Relaxed structures: VZr on amorphous ZrO2

The learned potential PET-MAD made the oxide and the electrode by melting and quenching. DFT then relaxed the atoms toward forces of 0.1 eV/Å.

A periodic stack of oxide and electrode (O84V33Zr75), relaxed in r2SCAN:
192
Lattice="10.5 0 0 0 10.5 0 0 0 25.4597" pbc="T T T"
Zr 4.457 9.443 0.149
O 6.888 5.45 0.155
Zr 3.511 2.543 0.267
Zr 1.168 6.266 0.42
Zr 10.16 2.562 0.901
Zr 9.48 9.511 0.988
O 3.549 0.534 1.056
O 0.644 4.464 1.106
O 8.121 7.782 1.1
Zr 6.906 1.32 1.311
O 0.383 7.948 1.344
O 5.327 2.884 1.393
O 0.32 0.559 1.464
O 8.067 3.07 1.596
O 5.317 8.45 1.701
O 4.934 5.679 1.884
O 7.805 10.091 1.998
O 2.711 2.832 2.116
Zr 6.868 4.674 2.139
O 2.196 6.184 2.272
O 2.746 8.841 2.378
Zr 2.071 0.255 2.506
Zr 7.189 8.198 2.85
O 10.399 2.828 2.939
Zr 3.963 7.261 2.933
O 5.963 1.141 3.19
Zr 1.428 4.298 3.153
O 7.746 6.125 3.182
Zr 0.982 7.743 3.408
Zr 4.489 2.697 3.457
O 9.245 8.241 3.589
O 0.175 5.869 3.816
O 6.146 3.913 3.901
O 0.896 9.785 3.905
O 3.047 1.163 4.027
O 5.588 7.508 4.054
O 8.624 0.923 4.186
O 3.31 4.306 4.182
O 2.647 7.342 4.619
Zr 9.689 2.549 4.934
O 1.036 3.505 5.045
Zr 9.059 6.449 4.988
Zr 6.665 0.777 5.144
O 7.404 9.271 5.076
Zr 9.591 9.811 5.052
O 4.886 9.892 5.434
O 4.988 2.074 5.566
O 9.022 4.471 5.587
O 0.11 7.84 5.731
Zr 3.374 0.54 5.936
O 7.081 6.293 5.922
O 0.036 1.004 5.974
O 7.682 2.429 5.962
Zr 6.66 4.231 6.027
Zr 5.865 8.084 6.048
Zr 2.628 4.221 6.175
O 4.697 4.52 6.623
Zr 1.979 7.425 6.738
O 2.766 2.322 6.927
O 1.093 5.489 6.873
O 4.126 7.483 6.934
O 2.391 9.617 7.075
V 7.886 9.475 7.264
V 9.624 0.707 7.64
V 9.64 8.128 7.572
Zr 9.806 4.63 7.718
V 7.804 6.575 7.747
V 7.772 2.027 7.905
Zr 4.802 2.59 7.951
Zr 4.592 5.85 8.301
Zr 4.012 9.003 8.541
V 6.202 0.176 8.642
Zr 1.732 2.433 8.784
V 1.937 5.27 8.825
Zr 1.075 9.841 8.876
V 6.806 8.017 9.271
Zr 7.193 4.5 9.512
V 9.584 2.197 9.708
V 1.958 7.353 9.857
V 3.859 0.841 10.131
Zr 9.54 6.82 10.072
Zr 8.589 10.114 10.089
V 0.481 4.359 10.558
V 4.37 7.001 10.753
V 5.662 9.537 10.839
Zr 3.433 3.74 10.883
Zr 6.427 1.848 10.983
V 2.834 9.079 11.197
V 6.762 6.623 11.402
Zr 1.155 1.268 11.549
V 8.718 3.559 11.564
V 7.788 8.275 12.177
Zr 0.035 8.741 12.329
Zr 2.084 6.21 12.426
Zr 5.628 4.589 12.59
Zr 4.004 0.826 12.697
Zr 8.967 0.952 12.811
V 0.417 3.707 12.833
V 4.851 8.045 12.808
Zr 9.218 6.019 13.086
V 6.597 9.913 13.343
Zr 2.318 9.076 13.897
Zr 8.077 3.592 14.198
Zr 3.168 3.751 14.419
Zr 6.548 6.7 14.577
V 8.817 8.425 14.801
Zr 5.621 1.557 14.911
Zr 0.69 1.839 14.851
V 3.8 6.641 15.139
V 0.378 4.401 15.227
Zr 0.856 7.017 15.213
V 5.006 8.987 15.213
V 3.164 0.332 15.438
Zr 8.256 0.502 15.677
V 0.482 9.887 15.793
V 8.804 3.149 16.622
Zr 5.689 4.205 16.578
Zr 8.795 6.01 16.558
V 5.035 7.084 17.044
V 10.05 8.685 17.135
Zr 2.713 5.244 17.232
V 4.77 10.497 17.159
Zr 3.098 2.195 17.332
Zr 7.082 8.917 17.305
V 0.285 3.595 17.524
Zr 2.595 8.719 17.528
V 6.82 1.575 17.846
O 7.219 3.524 17.925
Zr 9.956 1.037 18.104
O 4.917 5.511 18.501
O 5.997 10.416 18.665
O 8.616 5.767 18.839
O 1.975 6.316 18.926
O 0.496 8.522 18.907
Zr 6.786 6.569 19.258
O 8.232 1.574 19.446
Zr 0.029 6.488 19.36
O 7.524 8.441 19.359
O 0.115 4.24 19.458
O 3.317 2.074 19.613
Zr 8.585 3.652 19.554
Zr 4.85 3.554 19.772
O 2.928 8.881 19.835
Zr 4.151 0.17 19.901
O 0.583 1.238 19.921
Zr 3.693 6.849 19.862
Zr 1.575 2.978 20.211
Zr 7.358 10.387 20.268
O 6.702 4.489 20.409
O 3.345 4.742 20.549
Zr 1.017 9.789 20.496
O 5.747 1.651 20.601
O 9.376 9.798 20.659
O 5.561 7.043 20.781
O 10.245 6.184 21.333
O 5.54 9.833 21.467
O 2.495 0.397 21.59
O 8.829 3.447 21.82
O 3.294 6.994 22.008
O 4.734 3.345 22.123
O 1.488 3.706 22.215
O 0.716 8.738 22.254
O 7.678 0.455 22.409
Zr 6.68 4.393 22.459
Zr 5.554 7.994 22.577
Zr 9.205 9.443 22.643
Zr 5.475 1.319 22.668
Zr 3.205 4.86 22.653
O 7.606 8.154 22.726
O 10.313 0.76 23.005
Zr 10.167 5.059 23
O 8.096 5.589 23.146
O 5.278 5.755 23.147
Zr 8.776 2.039 23.432
Zr 2.279 8.035 23.449
Zr 1.827 0.881 23.533
O 4.097 9.073 23.524
O 6.773 2.663 23.564
O 1.608 5.957 23.708
O 3.828 1.503 23.873
O 9.781 3.457 24.397
O 9.284 8.896 24.587
O 1.899 9.729 24.558
O 3.693 4.392 24.745
O 9.912 6.271 24.732
Zr 8.002 7.075 24.68
O 5.895 7.734 24.664
O 1.559 2.172 25.11
O 5.913 0.294 25.26
Zr 4.926 5.995 25.339
O 3.167 7.263 25.312
O 8.737 1.163 25.426

A periodic stack of oxide and electrode (O84V33Zr75), relaxed in r2SCAN:
192
Lattice="10.5 0 0 0 10.5 0 0 0 25.5533" pbc="T T T"
O 8.206 7.052 0.029
Zr 7.032 1.186 0.111
O 2.705 8.552 0.141
O 5.551 6.852 0.362
Zr 2.198 3.033 0.547
Zr 7.081 5.377 0.478
O 2.982 0.964 0.556
Zr 9.588 3.131 0.664
O 0.799 4.487 1.092
Zr 9.177 8.832 1.241
O 7.631 2.947 1.258
O 3.084 6.406 1.638
O 0.268 7.03 1.65
O 0.453 2.049 1.681
O 5.878 0.86 1.835
O 8.938 4.918 1.901
O 8.647 0.313 1.998
Zr 2.084 8.283 2.101
O 3.507 3.085 2.193
O 0.434 9.505 2.194
O 6.095 4.921 2.25
Zr 3.884 1.004 2.436
O 8.116 7.772 2.528
O 3.752 9.411 2.567
Zr 4.073 5.079 2.889
Zr 10.465 0.726 3.139
Zr 0.322 5.49 3.066
Zr 7.726 4.054 3.34
O 2.001 0.883 3.491
Zr 7.223 0.672 3.55
O 6.397 2.615 3.775
O 6.178 9.373 3.769
O 8.912 2.059 3.945
O 2.108 4.994 3.885
O 4.769 6.683 3.971
O 2.331 7.977 4.126
O 9.683 4.351 4.424
Zr 7.556 8.018 4.376
O 8.701 9.755 4.403
O 4.269 0.876 4.505
Zr 4.364 8.618 4.472
O 10.454 6.922 4.558
O 7.456 5.752 4.683
O 4.454 4.188 4.802
O 0.233 0.613 5.257
Zr 2.402 0.812 5.542
O 6.836 0.898 5.647
Zr 5.385 2.315 5.551
Zr 9.812 2.592 5.824
O 1.315 2.74 5.915
Zr 5.542 5.719 5.93
O 5.924 7.831 5.858
Zr 2.659 4.338 5.957
Zr 9.267 5.888 5.986
Zr 1.617 7.427 6.014
O 3.296 9.404 6.122
O 3.405 6.341 6.4
O 8.607 7.925 6.376
Zr 9.35 9.931 6.377
O 0.905 5.429 6.501
O 3.543 2.438 6.648
O 6.264 3.749 6.798
O 9.086 4.085 7.041
O 0.589 8.968 6.96
O 8.821 1.312 7.178
Zr 6.835 0.745 7.839
Zr 6.896 7.834 7.799
Zr 1.945 2.186 8.229
Zr 4.078 9.84 8.171
Zr 7.511 4.702 8.365
Zr 4.796 3.111 8.48
Zr 0.317 4.724 8.521
Zr 9.897 7.761 8.52
Zr 3.73 5.949 8.587
V 1.282 10.025 8.552
Zr 9.68 1.427 9.164
Zr 2.554 8.177 10.045
V 5.447 7.695 10.105
V 5.139 1.072 10.397
V 2.582 3.966 10.406
V 8.185 6.729 10.414
V 6.994 2.107 10.484
Zr 7.504 9.625 10.493
V 0.048 9.349 10.643
V 8.813 3.635 10.724
Zr 5.99 4.76 10.939
Zr 2.28 0.772 10.983
Zr 0.574 6.256 11.117
V 0.562 3.288 11.179
Zr 3.907 6.31 12.154
V 6.802 7.249 12.19
Zr 9.337 1.008 12.256
V 9.323 8.099 12.339
Zr 4.741 9.323 12.302
V 1.605 8.725 12.602
Zr 4.159 2.893 12.758
V 6.431 0.933 12.918
Zr 8.909 5.063 12.925
V 7.16 2.864 13.119
V 1.395 1.848 13.39
Zr 1.651 4.76 13.548
V 7.702 9.332 13.586
V 6.154 4.959 13.844
V 0.391 7.14 14.277
V 5.888 7.386 14.37
V 2.972 7.854 14.441
Zr 3.086 0.267 14.494
V 10.14 2.75 14.459
V 8.332 6.975 14.636
Zr 10.338 9.794 14.692
V 4.327 5.258 15.107
V 8.192 1.436 15.166
V 5.432 2.64 15.408
V 2.863 3.012 15.382
V 7.858 3.726 15.528
V 10.176 4.907 15.48
Zr 5.985 10.365 15.512
V 2.289 6.302 15.973
V 0.992 1.401 16.186
V 7.658 8.489 16.361
Zr 4.628 8.002 16.69
Zr 6.762 5.743 16.774
Zr 10.067 6.877 17.124
Zr 1.768 9.209 17.086
V 4.418 4.155 17.355
Zr 9.21 0.198 17.53
Zr 3.854 1.086 17.455
V 9.242 3.257 17.524
Zr 1.579 3.996 17.553
Zr 6.733 2.153 17.908
O 8.553 8.72 18.238
O 4.396 9.387 18.42
O 0.646 5.759 18.538
Zr 6.489 9.341 18.928
Zr 1.169 1.451 19.023
O 3.285 4.682 18.998
Zr 2.603 6.626 19.033
O 5.774 3.727 19.077
O 8.562 3.962 19.208
O 7.572 0.62 19.331
O 1.736 8.734 19.343
O 10.108 0.169 19.636
Zr 10.208 8.578 19.552
Zr 3.832 2.968 20.02
O 9.297 6.753 20.068
Zr 10.262 4.835 20.231
Zr 3.361 9.866 20.191
O 3.892 7.601 20.374
O 6.734 8.265 20.608
Zr 6.968 4.06 20.709
O 1.441 6.025 20.743
O 2.405 1.179 20.862
Zr 8.709 0.581 21.189
O 6.322 5.843 21.371
O 5.384 2.907 21.648
O 9.538 9.024 21.621
O 7.948 2.466 21.693
O 8.653 4.88 21.784
Zr 8.25 6.958 21.809
Zr 5.086 7.555 21.961
O 4.485 9.794 21.95
O 2.994 3.743 22.138
O 0.488 3.981 22.126
O 10.239 1.47 22.227
O 7.298 0.001 22.439
Zr 5.617 0.952 22.571
Zr 1.976 5.593 22.559
O 1.966 7.787 22.601
Zr 1.762 2.034 22.666
Zr 9.3 3.2 23.078
O 4.022 5.905 23.078
O 6.908 7.74 23.145
O 9.892 6.832 23.157
Zr 0.425 8.753 23.181
O 3.674 1.637 23.51
O 1.687 10.439 23.451
Zr 4.747 3.777 23.583
O 4.467 8.22 23.975
O 6.107 2.251 24.174
O 6.308 4.796 24.348
O 0.935 2.755 24.481
Zr 3.384 10.154 24.521
O 1.646 6.037 24.552
O 8.808 1.947 24.723
O 9.185 4.582 24.736
O 5.49 10.374 24.672
Zr 6.416 8.411 24.884
Zr 3.586 6.702 25.135
O 10.402 8.468 25.107
O 3.574 4.252 25.183
Zr 10.262 6.296 25.251
O 7.81 9.736 25.493

A periodic stack of oxide and electrode (O84V33Zr75), relaxed in r2SCAN:
192
Lattice="10.5 0 0 0 10.5 0 0 0 25.3181" pbc="T T T"
O 2.55 1.783 0.122
Zr 7.307 1.93 0.16
Zr 3.568 3.733 0.163
Zr 7.16 9.248 0.247
O 9.177 2.877 0.295
O 5.215 5.071 0.448
O 1.161 7.708 0.594
O 0.522 0.292 0.994
O 8.27 0.33 1.035
O 2.401 5.131 1.025
O 9.084 8.494 1.076
O 7.472 5.966 1.2
O 5.62 0.23 1.321
O 3.161 10.057 1.585
O 10.316 5.336 1.732
O 4.082 7.734 1.745
O 0.857 2.882 1.76
O 7.116 2.849 1.973
Zr 5.515 6.441 1.972
O 6.594 8.288 2.109
Zr 2.121 1.221 2.322
O 3.624 2.951 2.293
Zr 9.227 3.412 2.342
Zr 2.036 8.307 2.32
Zr 8.969 6.714 2.396
Zr 9.608 10.049 2.529
Zr 5.553 2.016 2.932
Zr 1.692 4.514 2.875
Zr 5.075 9.466 3.034
O 9.518 1.559 3.203
O 10.433 8.07 3.156
O 8.245 4.856 3.348
O 1.981 6.498 3.284
O 1.263 10.095 3.32
O 6.461 0.49 3.788
O 3.842 0.759 3.861
O 5.162 6.358 3.964
O 3.417 8.633 4.023
O 10.471 3.923 4.148
O 1.721 2.069 4.238
O 8.87 9.77 4.438
O 8.46 7 4.479
O 2.922 4.589 4.603
O 5.553 2.998 4.663
Zr 3.285 6.628 4.887
O 5.839 8.91 4.961
Zr 10.327 1.908 5.109
Zr 3.524 2.667 5.144
Zr 8.953 4.927 5.321
Zr 2.446 10.066 5.328
Zr 10.093 8.2 5.397
O 8.434 2.774 5.558
Zr 6.681 7.139 5.585
Zr 7.284 10.248 5.672
O 1.783 8.043 5.752
O 0.48 10.473 5.805
O 10.462 6.161 5.945
O 6.901 5.095 6.081
Zr 6.582 3.046 6.537
O 3.055 1.124 6.592
O 4.355 6.929 6.677
O 0.207 2.409 7.061
O 4.381 3.304 7.075
O 6.278 1.081 7.16
O 8.689 10.43 7.287
Zr 2.194 2.934 7.713
V 10.1 6.136 7.811
Zr 2.398 7.91 7.82
Zr 5.324 8.56 7.902
Zr 0.187 0.249 8.004
Zr 4.381 5.226 8.051
Zr 8.301 8.349 8.073
Zr 7.411 5.489 8.279
V 2.924 0.16 8.403
Zr 9.744 3.494 8.717
Zr 4.784 1.721 8.892
Zr 7.592 0.705 8.98
V 0.296 7.952 9.35
Zr 1.598 5.302 9.913
V 1.892 2.133 10.069
V 9.26 6.344 10.179
V 4.682 9.507 10.166
Zr 6.835 3.361 10.374
Zr 5.491 6.599 10.481
V 1.386 9.752 10.458
V 10.141 1.532 10.573
V 3.875 4.078 10.603
V 3.015 7.806 10.717
V 7.088 8.979 10.675
V 9.449 9.405 10.943
V 6.148 0.654 11.669
Zr 3.288 0.466 11.8
V 8.445 1.156 11.773
Zr 9.359 4.038 12.006
Zr 0.558 7.36 12.123
V 4.729 2.891 12.358
Zr 1.827 3.285 12.615
V 6.153 4.798 12.706
Zr 7.974 6.896 12.869
Zr 5.145 8.484 12.909
Zr 3.472 5.776 12.973
Zr 0.312 0.366 13.109
V 7.841 9.701 13.152
V 7.341 2.401 13.639
Zr 2.235 8.692 14.154
Zr 0.207 5.559 14.416
V 5.958 0.581 14.483
V 9.703 8.478 14.569
Zr 2.958 1.302 14.711
V 5.27 3.521 14.654
V 7.902 4.455 14.678
V 5.898 6.139 14.846
Zr 10.241 2.558 15.091
V 7.078 8.48 15.206
V 8.539 0.305 15.318
V 3.935 7.174 15.711
V 4.71 9.471 15.735
Zr 2.795 4.428 15.823
V 8.298 6.168 16.093
V 0.366 10.296 16.131
Zr 7.319 2.568 16.728
V 2.432 9.757 16.712
V 5.504 4.689 16.845
Zr 0.999 7.33 16.787
Zr 4.651 1.673 16.924
V 9.027 8.621 16.976
V 6.939 10.101 17.297
Zr 10.37 4.414 17.378
O 3.765 4.327 17.681
Zr 6.184 7.35 17.704
Zr 1.755 1.756 17.896
O 2.355 8.368 18.296
Zr 9.2 0.975 18.352
O 1.243 5.811 18.404
Zr 3.337 6.172 18.54
O 10.048 8.036 18.745
Zr 4.24 9.466 18.759
O 3.802 1.752 18.935
O 7.882 2.582 18.929
Zr 7.574 4.754 18.908
O 6.407 9.303 18.931
O 4.678 7.479 19.425
O 9.596 4.601 19.463
Zr 1.051 9.502 19.601
O 7.109 6.718 19.686
O 1.025 1.252 19.834
Zr 5.809 2.261 19.774
Zr 8.192 8.61 19.751
Zr 0.135 6.346 20.094
O 6.195 4.267 20.341
O 9.361 10.276 20.356
Zr 0.134 3.042 20.624
O 4.688 10.43 20.591
O 1.57 7.574 20.747
O 3.667 5.42 20.753
Zr 2.978 1.141 20.918
Zr 5.556 6.227 20.983
O 9.195 7.27 21.154
O 4.386 2.714 21.294
O 0.808 4.894 21.363
O 2.025 9.888 21.428
O 6.725 1.362 21.514
O 9.261 2.282 21.74
O 1.809 2.623 21.841
O 7.348 9.098 21.761
O 4.437 7.96 22.114
Zr 2.673 4.437 22.207
Zr 8.587 0.51 22.284
Zr 5.504 9.685 22.336
O 6.854 6.052 22.581
Zr 2.392 8.12 22.561
O 4.211 0.768 23.018
Zr 5.521 2.409 22.987
Zr 8.655 7.449 23.067
O 2.357 6.181 23.415
O 4.167 3.961 23.541
O 0.313 7.716 23.46
O 10.38 0.784 23.714
O 8.856 9.342 23.841
O 7.048 0.669 23.858
O 7.05 3.449 23.99
O 2.283 9.488 24.146
O 1.377 3.936 24.288
O 9.228 5.805 24.256
O 5.3 9.321 24.413
O 7.14 7.517 24.528
Zr 7.057 5.404 24.584
Zr 0.254 9.403 24.745
Zr 0.809 5.965 24.826
Zr 0.519 2.214 24.973
Zr 4.006 0.182 25.104
O 5.117 2.131 25.128

A periodic stack of oxide and electrode (O84V33Zr75), relaxed in r2SCAN:
192
Lattice="10.5 0 0 0 10.5 0 0 0 25.3763" pbc="T T T"
O 5.803 3.71 0.054
Zr 0.11 6.994 0.115
Zr 6.936 8.585 0.074
Zr 3.232 9.287 0.053
Zr 7.317 5.131 0.241
O 7.795 10.396 0.219
O 8.38 2.767 0.296
Zr 6.516 1.692 0.352
Zr 3.854 5.704 0.524
O 1.799 5.921 0.635
O 10.124 1.045 1.179
O 7.992 7.148 1.269
O 0.277 3.528 1.356
O 3.63 7.672 1.386
O 10.186 8.862 1.396
O 4.851 1.508 1.496
O 2.3 10.2 1.538
O 3.173 4.121 1.76
O 7.777 4.343 2.131
O 5.373 5.89 2.147
O 5.935 8.957 2.08
Zr 9.028 2.643 2.339
O 0.029 6.412 2.287
O 7.309 1.53 2.405
Zr 1.284 4.823 2.422
Zr 0.663 10.397 2.596
Zr 3.777 2.295 2.909
Zr 9.045 7.65 2.93
Zr 4.688 7.586 3.115
Zr 6.428 10.465 3.392
O 1.938 1.457 3.528
O 8.228 9.432 3.537
Zr 6.557 4.905 3.612
O 9.853 1.261 3.79
O 10.115 3.898 3.812
O 4.91 3.66 3.918
O 4.638 0.738 4.049
O 8.129 6.274 4.122
O 0.253 8.989 4.146
O 2.927 6.942 4.191
O 2.193 4.001 4.267
O 5.46 8.849 4.695
O 5.395 6.274 4.751
Zr 0.718 2.499 4.856
O 7.558 3.679 4.924
Zr 3.663 5.112 5.175
Zr 9.232 10.201 5.265
O 7.225 0.691 5.426
Zr 9.064 4.943 5.667
Zr 1.534 7.75 5.804
O 10.393 6.537 5.929
Zr 4.305 10.123 5.924
O 7.957 8.719 6.117
Zr 6.39 2.534 6.231
O 0.112 1.063 6.266
O 2.245 9.68 6.273
Zr 6.264 7.583 6.376
O 4.569 1.538 6.524
O 0.135 3.699 6.472
O 4.97 4.232 6.455
O 2.478 5.889 6.679
O 7.708 6.084 6.798
O 4.231 8.113 7.055
Zr 9.31 7.742 7.473
V 0.614 10.116 7.553
Zr 7.325 10.337 7.656
Zr 0.763 5.21 7.98
Zr 10.025 2.259 8.097
V 2.744 9.316 8.201
Zr 4.696 4.109 8.45
Zr 4.449 1.29 8.585
Zr 3.457 6.7 8.56
Zr 7.884 5.039 8.684
V 5.038 9.048 8.714
V 7.21 2.379 9.018
V 0.815 8.036 9.197
Zr 2.167 3.124 9.947
Zr 7.339 8.035 9.901
Zr 9.407 10.265 9.946
V 1.607 0.206 10.028
V 6.492 0.212 10.34
V 5.792 5.737 10.318
V 9.584 6.366 10.4
V 10.188 3.754 10.68
V 2.451 8.244 10.723
V 3.915 10.219 10.698
V 1.25 5.983 10.854
V 3.66 5.366 11.117
Zr 5.598 2.975 11.217
V 8.336 1.964 11.471
V 8.119 4.298 11.733
V 0.438 1.469 11.828
Zr 4.913 8.029 11.828
Zr 10.209 8.406 12.208
Zr 3.368 1.507 12.47
V 7.301 9.35 12.649
V 6.126 0.45 12.74
V 1.673 9.895 12.694
Zr 7.441 6.658 12.793
Zr 2.173 4.012 12.916
V 10.068 2.93 13.454
Zr 10.288 5.777 13.462
Zr 2.407 7.097 13.486
Zr 5.169 5.013 13.555
Zr 9.232 0.297 14.051
Zr 7.338 2.684 14.059
Zr 3.888 9.754 14.488
V 5.397 7.644 14.654
Zr 1.542 1.161 14.965
V 0.741 8.761 14.969
V 8.665 4.924 15.078
Zr 4.267 2.684 15.163
V 1.03 4.026 15.269
Zr 8.282 8.024 15.302
V 6.372 10.488 15.252
V 6.254 5.903 15.888
Zr 3.236 5.832 16.037
V 7.754 0.188 16.565
Zr 9.717 2.67 16.607
V 6.885 3.11 16.64
Zr 0.112 6.362 16.829
V 10.104 9.54 16.893
Zr 2.456 8.724 17.166
V 7.99 5.347 17.413
V 5.029 4.205 17.512
Zr 5.703 8.355 17.594
Zr 4.907 1.14 17.714
Zr 2.316 3.263 17.685
O 7.139 1.532 18.05
V 8.372 8.03 18.061
O 0.97 9.89 18.269
O 0.321 2.597 18.598
O 2.976 1.411 18.918
O 10.416 6.444 19.039
O 5.553 10.051 19.108
Zr 3.405 6.086 19.175
O 2.378 7.951 19.175
Zr 7.732 10.293 19.317
Zr 6.932 3.201 19.405
O 5.152 4.642 19.433
Zr 10.037 4.361 19.457
O 8.015 5.084 19.549
O 5 7.524 19.533
Zr 0.26 8.398 19.726
Zr 0.928 0.945 19.762
O 2.35 4.358 19.805
O 8.121 8.283 20.096
Zr 3.866 9.411 20.135
Zr 3.97 2.809 20.226
Zr 6.782 6.522 20.242
O 9.688 10.479 20.236
O 8.744 2.668 20.384
O 1.863 9.706 20.889
O 4.17 0.811 21.313
O 1.57 2.021 21.301
O 6.188 2.901 21.399
O 0.073 4.812 21.427
O 7.089 10.478 21.488
O 5.544 5.834 21.75
O 2.676 6.697 21.671
O 10.436 8.285 21.829
O 4.43 8.752 21.945
O 8.133 6.679 21.966
Zr 8.185 1.718 22.13
O 3.554 3.565 22.124
Zr 8.433 8.806 22.234
Zr 1.935 4.926 22.285
Zr 1.845 8.353 22.665
Zr 5.256 0.077 22.909
Zr 9.207 5.307 22.923
O 9.124 0.115 23.1
Zr 2.441 1.702 23.076
O 9.312 3.14 23.129
Zr 4.987 7.072 23.137
Zr 5.407 3.651 23.23
O 6.563 8.626 23.314
O 0.662 6.284 23.497
O 2.927 10.185 23.513
O 6.737 1.633 23.629
O 7.25 4.727 23.599
O 4.352 1.864 23.842
O 1.536 3.528 23.844
O 4.071 5.196 23.935
O 0.761 1.097 24.247
O 3.284 7.622 24.17
O 8.915 8.251 24.38
O 1.032 8.756 24.617
Zr 10.393 2.801 24.845
O 9.341 5.362 25.017
O 5.15 9.874 24.98
Zr 9.859 10.108 24.989
O 5.88 6.704 25.052

A periodic stack of oxide and electrode (O84V33Zr75), relaxed in r2SCAN:
192
Lattice="10.5 0 0 0 10.5 0 0 0 25.0582" pbc="T T T"
Zr 1.9 2.77 0.067
Zr 2.121 8.23 0.281
O 0.535 9.387 0.354
Zr 9.814 0.4 0.487
O 3.227 4.302 0.644
Zr 9.78 5.881 0.594
Zr 7.389 3.169 0.813
O 3.347 1.478 0.915
O 0.672 4.098 1.244
O 1.031 6.706 1.17
O 6.347 7.187 1.211
O 6.076 9.751 1.175
O 3.685 6.789 1.292
O 3.285 9.377 1.456
O 0.868 1.522 1.593
O 8.858 1.915 1.715
O 8.61 4.636 1.68
O 5.876 4.519 1.807
O 8.793 9.794 1.983
O 6.352 1.967 2.156
Zr 2.265 5.333 2.202
O 9.084 7.066 2.175
Zr 4.9 8.29 2.241
Zr 2.499 0.553 2.567
Zr 7.165 0.218 2.79
Zr 7.322 6.031 2.752
Zr 10.322 2.78 2.997
O 0.855 9.44 3.353
Zr 5.466 3.238 3.476
O 3.653 4.407 3.497
Zr 9.52 8.512 3.575
O 3.854 1.796 3.681
O 5.52 6.83 3.662
O 5.848 9.426 3.727
O 0.992 4.349 3.824
O 2.589 6.736 3.856
O 3.396 9.805 3.899
O 1.314 1.708 4.046
O 7.238 4.335 4.007
O 7.995 7.146 4.4
O 8.227 9.819 4.484
O 6.287 1.411 4.6
O 9.266 1.933 4.657
Zr 2.101 8.489 4.78
Zr 2.623 3.151 4.918
Zr 4.166 5.983 5.169
Zr 4.623 0.227 5.26
O 0.18 7.653 5.261
Zr 6.508 8.144 5.385
O 5.022 3.86 5.486
O 4.238 8.17 5.591
Zr 7.841 0.931 6.026
Zr 0.328 1.19 5.953
Zr 7.326 4.678 6.034
Zr 0.712 5.619 6.039
O 2.711 4.829 6.13
O 1.665 10.135 6.144
O 9.25 5.175 6.183
O 6.071 6.263 6.188
O 3.402 1.7 6.281
O 0.951 3.125 6.343
O 6.321 9.99 6.342
O 7.093 2.798 6.773
O 9.503 10.259 6.772
Zr 5.008 2.666 7.351
V 3.544 8 7.388
Zr 0.535 8.565 7.364
Zr 2.718 0.261 8.08
Zr 3.088 5.301 8.232
V 9.237 5.435 8.157
Zr 5.777 6.595 8.331
Zr 5.673 9.657 8.37
Zr 0.704 3.191 8.464
Zr 7.919 3.083 8.725
Zr 9.502 0.593 8.774
V 0.705 6.119 8.923
Zr 8.377 7.857 9.272
V 5.426 4.054 9.752
Zr 3.453 2.576 10.047
Zr 2.996 7.806 10.016
Zr 6.31 1.308 10.359
V 7.345 5.428 10.363
Zr 0.709 9.713 10.394
V 9.558 4.497 10.617
V 5.816 8.259 10.878
V 8.255 9.547 10.949
V 1.416 1.728 11.162
Zr 10.409 7.082 11.468
Zr 3.679 10.303 11.452
Zr 1.679 4.561 11.578
Zr 4.804 5.611 11.713
Zr 9.273 1.77 11.861
V 7.076 3.637 12.039
V 6.4 9.975 12.448
V 4.726 2.622 12.484
Zr 7.647 7.049 12.61
V 2.48 7.538 12.774
V 9.346 4.815 13.139
V 8.877 9.565 13.287
Zr 1.038 10.324 13.337
V 6.885 1.639 13.543
V 2.606 2.381 13.492
V 3.462 5.067 13.872
Zr 4.974 7.702 13.923
V 0.482 2.977 13.96
V 10.407 7.484 14.058
Zr 4.059 0.031 14.404
V 1.198 5.458 14.364
V 8.521 3.094 14.638
V 9.081 0.791 14.747
Zr 6.546 5.068 14.686
V 2.286 8.087 14.871
Zr 6.791 9.742 15.179
Zr 4.936 2.785 15.361
V 8.459 7.164 15.491
V 10.078 9.14 15.665
V 9.818 4.882 15.892
V 3.694 5.948 16.098
Zr 1.937 0.49 16.232
Zr 2.109 3.794 16.537
V 7.307 1.992 16.692
V 3.332 8.444 16.849
Zr 10.049 2.089 16.909
Zr 5.954 7.478 17.025
Zr 0.788 7.057 17.05
V 7.851 4.437 17.317
V 5.389 4.651 17.424
Zr 5.047 0.388 17.497
Zr 8.336 9.85 17.738
V 8.618 6.869 17.838
O 3.016 0.013 18.074
O 6.859 1.04 18.485
O 2.141 7.809 18.607
O 7.247 8.154 18.568
O 1.978 3.912 18.757
Zr 3.105 5.76 18.86
O 10.344 2.366 19.044
Zr 0.012 4.633 18.956
O 10.175 6.781 19.051
Zr 1.848 1.723 19.214
O 8.459 4.168 19.236
O 4.919 4.897 19.268
Zr 8.309 2.116 19.53
O 5.241 9.94 19.459
Zr 3.351 9.069 19.737
Zr 6.76 4.942 20.049
O 8.939 9.488 20.127
O 1.511 10.262 20.136
O 3.658 2.295 20.177
Zr 0.258 8.515 20.212
Zr 6.755 8.659 20.476
Zr 5.307 1.171 20.617
O 6.557 2.883 20.657
O 7.434 6.711 20.726
O 4.852 7.881 20.907
O 0.083 4.567 21.146
O 2.794 5.151 21.116
O 6.948 0.14 21.267
O 2.193 7.927 21.275
O 1.415 2.146 21.432
O 3.694 10.271 21.524
O 9.085 1.792 21.552
O 10.225 7.176 21.727
Zr 3.226 3.327 21.996
O 7.867 4.604 22.017
O 0.094 9.73 22.229
Zr 1.776 0.309 22.306
Zr 1.359 5.972 22.264
Zr 8.71 10.378 22.277
O 5.05 1.9 22.471
O 7.655 8.464 22.492
Zr 8.54 6.481 22.553
Zr 10.105 3.242 22.653
Zr 3.978 8.27 22.715
Zr 6.559 3.332 22.985
O 4.67 4.362 23.167
O 1.66 4.01 23.306
O 2.903 1.785 23.521
O 10.067 5.343 23.638
O 5.402 9.654 23.615
O 2.567 6.954 23.717
O 2.765 9.611 23.822
O 5.347 7.174 23.871
O 0.327 1.627 23.998
O 8.416 2.871 24.009
Zr 4.554 0.837 24.338
O 8.312 10.262 24.287
O 6.763 4.741 24.532
O 8.459 7.127 24.539
Zr 6.892 8.545 24.625
O 6.016 2.129 24.693
Zr 4.923 5.464 25.037
